Relaxed point defects in SiC (P63mc)

Each is one defect in a periodic cell, named by the atoms that it adds and removes. Nearby atoms may have rearranged, and its site needn't be the most stable one. Unless it was free, the lattice is the bulk crystal's, which may come from another functional.

Cu in place of one Si atom (C72CuSi71, charge -2, atomic moments summing to 0.7 μB), relaxed in r2SCAN:
144
Lattice="9.237 0 0 4.6185 7.9995 0 0 0 20.1367" pbc="T T T"
Si 9.234 5.332 0.002
Si 7.696 7.995 0.002
Si 10.772 7.995 0.001
C 1.542 2.668 1.897
C 4.619 2.667 1.892
C 7.698 2.668 1.897
C 3.08 5.333 1.892
C 6.16 5.334 1.891
C 9.239 5.339 1.902
C 4.62 7.998 1.897
C 7.704 7.997 1.902
C 10.773 7.997 1.902
Si 3.083 1.78 2.514
Si 6.163 1.781 2.513
Si 9.242 1.781 2.512
Si 4.623 4.448 2.511
Si 7.703 4.449 2.514
Si 10.78 4.448 2.514
Si 6.164 7.115 2.514
Si 9.242 7.114 2.525
Si 12.32 7.115 2.513
C 3.088 1.785 4.406
C 6.166 1.785 4.405
C 9.245 1.785 4.406
C 4.627 4.451 4.404
C 7.705 4.452 4.406
C 10.786 4.452 4.406
C 6.166 7.117 4.406
C 9.246 7.118 4.414
C 12.324 7.118 4.405
Si 1.55 0.899 5.038
Si 4.629 0.9 5.039
Si 7.709 0.899 5.038
Si 3.09 3.565 5.038
Si 6.169 3.565 5.037
Si 9.248 3.565 5.038
Si 4.629 6.232 5.037
Si 7.708 6.231 5.039
Si 10.789 6.231 5.04
C 1.553 0.902 6.929
C 4.632 0.905 6.927
C 7.711 0.902 6.929
C 3.094 3.569 6.928
C 6.17 3.569 6.928
C 9.25 3.568 6.929
C 4.633 6.234 6.928
C 7.709 6.233 6.926
C 10.793 6.233 6.927
Si 3.089 1.789 7.562
Si 6.168 1.789 7.561
Si 9.248 1.788 7.564
Si 4.629 4.455 7.564
Si 7.707 4.454 7.562
Si 10.788 4.453 7.562
Si 6.169 7.121 7.561
Si 9.248 7.121 7.55
Si 12.328 7.12 7.561
C 3.087 1.788 9.439
C 6.165 1.787 9.438
C 9.244 1.785 9.442
C 4.627 4.452 9.444
C 7.704 4.453 9.438
C 10.786 4.451 9.439
C 6.167 7.116 9.438
C 9.246 7.118 9.415
C 12.324 7.116 9.438
Si 0.006 0.002 10.083
Si 3.091 0.002 10.07
Si 6.158 0.002 10.069
Si 1.543 2.671 10.088
Si 4.623 2.671 10.084
Si 7.702 2.673 10.084
Si 3.083 5.337 10.084
Si 6.164 5.338 10.085
Si 9.243 5.344 10.071
C 9.239 5.343 11.93
C 4.62 7.996 11.95
C 7.706 7.997 11.93
C 10.772 7.998 11.933
C 4.617 2.668 11.961
C 7.696 2.668 11.952
C 10.772 2.664 11.958
C 3.078 5.331 11.961
C 6.16 5.334 11.962
Si 1.538 0.878 12.612
Si 4.615 0.879 12.586
Si 7.698 0.886 12.596
Si 3.065 3.546 12.598
Si 6.16 3.55 12.597
Si 9.229 3.56 12.617
Si 4.615 6.223 12.596
Si 7.703 6.223 12.597
Si 10.767 6.223 12.589
C 1.62 0.794 14.422
C 7.606 0.826 14.414
C 9.204 3.674 14.424
C 4.616 0.885 14.471
C 3.063 3.544 14.478
C 6.149 3.553 14.476
C 4.614 6.208 14.474
C 7.684 6.212 14.479
C 10.776 6.217 14.473
Si 3.039 1.747 15.093
Si 6.172 1.768 15.096
Cu 9.251 1.786 15.096
Si 4.603 4.43 15.1
Si 7.713 4.433 15.091
Si 10.73 4.424 15.092
Si 6.156 7.119 15.092
Si 9.223 7.097 15.09
Si 12.315 7.118 15.095
C 3.064 1.76 16.999
C 6.15 1.764 16.999
C 4.604 4.43 17.001
C 7.688 4.435 17.002
C 10.758 4.433 17
C 6.148 7.099 17.001
C 9.225 7.099 16.995
C 12.304 7.102 16.999
C 9.228 1.768 17.139
Si 1.503 0.891 17.618
Si 4.609 0.881 17.606
Si 7.718 0.895 17.619
Si 3.06 3.541 17.605
Si 6.157 3.545 17.606
Si 9.224 3.517 17.618
Si 4.612 6.22 17.605
Si 7.686 6.211 17.611
Si 10.769 6.212 17.607
C 1.548 0.873 19.536
C 4.613 0.88 19.514
C 7.678 0.875 19.535
C 3.072 3.548 19.511
C 6.152 3.548 19.512
C 9.23 3.567 19.537
C 4.612 6.215 19.511
C 7.694 6.217 19.517
C 10.769 6.217 19.514
Si 9.235 0 20.131
Si 4.615 2.661 20.126
Si 7.699 2.661 20.13
Si 10.769 2.66 20.13
Si 6.156 5.33 20.127
Si 12.312 5.33 20.127

Cu in place of one Si atom (C72CuSi71, atomic moments summing to 1.9 μB), relaxed in r2SCAN:
144
Lattice="9.237 0 0 4.6185 7.9995 0 0 0 20.1367" pbc="T T T"
Si 9.231 5.326 -0.001
Si 7.691 7.995 -0.001
Si 10.771 7.994 -0.001
C 1.636 2.722 1.846
C 7.599 2.721 1.846
C 4.616 7.889 1.846
C 4.619 2.67 1.882
C 3.081 5.333 1.883
C 6.156 5.332 1.885
C 9.234 5.331 1.888
C 7.696 7.996 1.889
C 10.769 7.995 1.89
Si 3.086 1.767 2.523
Si 6.157 1.766 2.522
Cu 9.24 1.782 2.52
Si 4.623 4.449 2.515
Si 7.697 4.45 2.516
Si 10.772 4.456 2.522
Si 6.162 7.109 2.515
Si 9.235 7.109 2.515
Si 12.307 7.117 2.521
C 3.085 1.78 4.406
C 6.161 1.78 4.406
C 4.623 4.449 4.402
C 7.701 4.449 4.403
C 10.781 4.451 4.406
C 6.162 7.115 4.403
C 9.241 7.115 4.404
C 12.318 7.116 4.405
C 9.242 1.783 4.529
Si 1.555 0.89 5.042
Si 4.626 0.895 5.038
Si 7.698 0.892 5.042
Si 3.086 3.562 5.035
Si 6.165 3.561 5.035
Si 9.243 3.573 5.042
Si 4.625 6.23 5.035
Si 7.703 6.228 5.035
Si 10.783 6.229 5.038
C 1.555 0.896 6.943
C 4.629 0.898 6.931
C 7.705 0.897 6.942
C 3.09 3.565 6.929
C 6.169 3.565 6.929
C 9.247 3.571 6.943
C 4.629 6.232 6.929
C 7.708 6.232 6.928
C 10.787 6.232 6.93
Si 3.089 1.785 7.557
Si 6.164 1.785 7.557
Si 9.245 1.785 7.555
Si 4.626 4.452 7.554
Si 7.703 4.454 7.558
Si 10.786 4.454 7.557
Si 6.167 7.115 7.558
Si 9.244 7.117 7.555
Si 12.323 7.116 7.557
C 3.085 1.783 9.444
C 6.163 1.783 9.444
C 9.242 1.783 9.445
C 4.624 4.449 9.442
C 7.702 4.45 9.445
C 10.783 4.45 9.444
C 6.163 7.115 9.444
C 9.242 7.116 9.442
C 12.322 7.115 9.444
Si 0.003 0.002 10.07
Si 3.082 0.002 10.07
Si 6.161 0.002 10.069
Si 1.542 2.669 10.07
Si 4.621 2.669 10.07
Si 7.7 2.669 10.07
Si 3.082 5.335 10.07
Si 6.16 5.335 10.071
Si 9.24 5.336 10.07
C 1.538 2.665 11.958
C 4.617 2.665 11.957
C 7.696 2.665 11.958
C 3.078 5.332 11.958
C 6.156 5.331 11.958
C 9.236 5.332 11.957
C 4.617 7.998 11.958
C 7.696 7.998 11.957
C 10.775 7.998 11.957
Si 1.535 0.885 12.582
Si 4.614 0.885 12.582
Si 7.693 0.885 12.582
Si 3.074 3.551 12.582
Si 6.153 3.551 12.582
Si 9.232 3.551 12.582
Si 4.614 6.218 12.582
Si 7.693 6.218 12.582
Si 10.772 6.218 12.582
C 1.532 0.882 14.469
C 4.611 0.881 14.469
C 7.69 0.882 14.469
C 3.07 3.548 14.469
C 6.151 3.548 14.468
C 9.229 3.548 14.469
C 4.611 6.215 14.469
C 7.689 6.215 14.468
C 10.769 6.215 14.469
Si 3.069 1.767 15.099
Si 6.147 1.768 15.099
Si 9.226 1.768 15.1
Si 4.608 4.435 15.095
Si 7.687 4.435 15.099
Si 10.765 4.435 15.099
Si 6.148 7.101 15.1
Si 9.226 7.101 15.1
Si 12.305 7.101 15.099
C 3.066 1.765 16.992
C 6.144 1.765 16.992
C 9.224 1.765 16.994
C 4.605 4.431 16.986
C 7.685 4.432 16.992
C 10.763 4.432 16.992
C 6.146 7.099 16.993
C 9.224 7.098 16.994
C 12.302 7.098 16.992
Si 1.53 0.879 17.617
Si 4.608 0.879 17.618
Si 7.686 0.878 17.616
Si 3.07 3.546 17.611
Si 6.147 3.547 17.611
Si 9.227 3.546 17.617
Si 4.609 6.21 17.611
Si 7.687 6.212 17.619
Si 10.766 6.212 17.619
C 1.531 0.881 19.504
C 4.61 0.88 19.508
C 7.687 0.88 19.503
C 9.229 3.547 19.504
C 3.076 3.551 19.494
C 6.144 3.552 19.496
C 4.611 6.207 19.496
C 7.69 6.214 19.508
C 10.767 6.214 19.508
Si 4.614 2.662 20.129
Si 7.692 2.66 20.122
Si 10.772 2.662 20.122
Si 6.153 5.328 20.135
Si 12.311 5.328 20.13
Si 13.848 7.995 20.122

Cu in place of one Si atom (C72CuSi71, charge +2, atomic moments summing to 0.7 μB), loosely relaxed in r2SCAN:
144
Lattice="9.237 0 0 4.6185 7.9995 0 0 0 20.1367" pbc="T T T"
C 1.635 2.725 1.837
C 7.619 2.737 1.844
C 4.637 7.894 1.847
C 4.624 2.679 1.876
C 3.09 5.332 1.877
C 6.158 5.333 1.883
C 9.236 5.34 1.885
C 7.702 7.993 1.885
C 10.776 7.998 1.886
Si 3.092 1.742 2.543
Si 6.162 1.751 2.542
Cu 9.233 1.775 2.517
Si 4.628 4.453 2.526
Si 7.702 4.469 2.529
Si 10.758 4.475 2.54
Si 6.179 7.103 2.529
Si 9.241 7.113 2.523
Si 12.3 7.123 2.539
C 3.091 1.781 4.41
C 6.165 1.783 4.411
C 4.627 4.449 4.403
C 7.704 4.454 4.406
C 10.786 4.453 4.409
C 6.17 7.111 4.406
C 9.247 7.117 4.406
C 12.324 7.114 4.41
C 9.249 1.784 4.515
Si 1.569 0.879 5.044
Si 7.693 0.885 5.047
Si 3.092 3.564 5.041
Si 6.169 3.566 5.043
Si 9.244 3.588 5.044
Si 4.633 6.227 5.043
Si 7.712 6.231 5.048
Si 4.632 0.892 5.051
Si 10.786 6.233 5.05
C 1.556 0.897 6.94
C 4.635 0.9 6.933
C 7.714 0.899 6.94
C 3.095 3.566 6.927
C 6.173 3.567 6.928
C 9.252 3.568 6.941
C 4.635 6.231 6.928
C 7.715 6.233 6.931
C 10.793 6.233 6.933
Si 3.097 1.79 7.556
Si 6.169 1.791 7.559
Si 9.253 1.788 7.559
Si 4.632 4.453 7.555
Si 7.706 4.456 7.559
Si 10.796 4.455 7.557
Si 6.172 7.114 7.559
Si 9.251 7.119 7.562
Si 12.332 7.115 7.559
C 3.086 1.782 9.438
C 6.167 1.783 9.44
C 9.245 1.782 9.442
C 4.626 4.449 9.437
C 7.705 4.449 9.441
C 10.784 4.448 9.439
C 6.166 7.115 9.441
C 9.246 7.116 9.441
C 12.326 7.116 9.44
Si 0.008 0.004 10.067
Si 3.086 0.003 10.066
Si 6.166 0.004 10.068
Si 1.547 2.67 10.066
Si 4.626 2.671 10.066
Si 7.705 2.671 10.067
Si 3.088 5.337 10.066
Si 6.163 5.336 10.068
Si 9.244 5.337 10.066
C 4.615 2.663 11.95
C 1.538 2.664 11.951
C 7.695 2.665 11.952
C 6.156 5.331 11.952
C 9.235 5.332 11.951
C 12.313 5.331 11.95
C 4.617 7.997 11.952
C 7.696 7.997 11.951
C 10.775 7.997 11.952
Si 1.537 0.886 12.575
Si 4.616 0.885 12.577
Si 7.695 0.886 12.576
Si 3.076 3.552 12.575
Si 6.155 3.552 12.575
Si 9.234 3.553 12.575
Si 4.615 6.219 12.575
Si 7.695 6.219 12.577
Si 10.773 6.22 12.577
C 1.529 0.881 14.462
C 4.608 0.88 14.465
C 7.687 0.881 14.462
C 3.067 3.547 14.462
C 6.147 3.547 14.463
C 9.226 3.547 14.462
C 4.607 6.214 14.463
C 7.687 6.214 14.464
C 10.765 6.214 14.464
Si 3.068 1.768 15.09
Si 6.147 1.768 15.092
Si 9.225 1.769 15.09
Si 4.607 4.435 15.086
Si 7.687 4.436 15.09
Si 10.764 4.436 15.09
Si 6.147 7.102 15.091
Si 9.226 7.102 15.095
Si 12.304 7.103 15.091
C 3.064 1.765 16.987
C 6.141 1.765 16.988
C 9.222 1.766 16.987
C 4.602 4.432 16.985
C 7.681 4.433 16.986
C 10.76 4.433 16.986
C 6.142 7.097 16.986
C 9.221 7.098 16.991
C 12.299 7.098 16.988
Si 1.526 0.877 17.599
Si 4.605 0.878 17.61
Si 7.683 0.878 17.602
Si 3.063 3.544 17.597
Si 6.144 3.546 17.599
Si 9.222 3.547 17.598
Si 4.604 6.212 17.599
Si 7.683 6.211 17.611
Si 10.762 6.212 17.61
C 1.535 0.879 19.496
C 4.612 0.881 19.506
C 7.689 0.883 19.499
C 3.078 3.554 19.495
C 6.143 3.555 19.496
C 9.228 3.555 19.495
C 4.612 6.206 19.496
C 7.689 6.216 19.505
C 10.768 6.218 19.505
Si 9.232 0.002 20.103
Si 4.614 2.658 20.119
Si 7.698 2.66 20.101
Si 10.761 2.657 20.094
Si 6.155 5.331 20.13
Si 9.231 5.332 20.127
Si 12.307 5.332 20.121
Si 7.694 7.994 20.127
Si 10.772 7.996 20.128
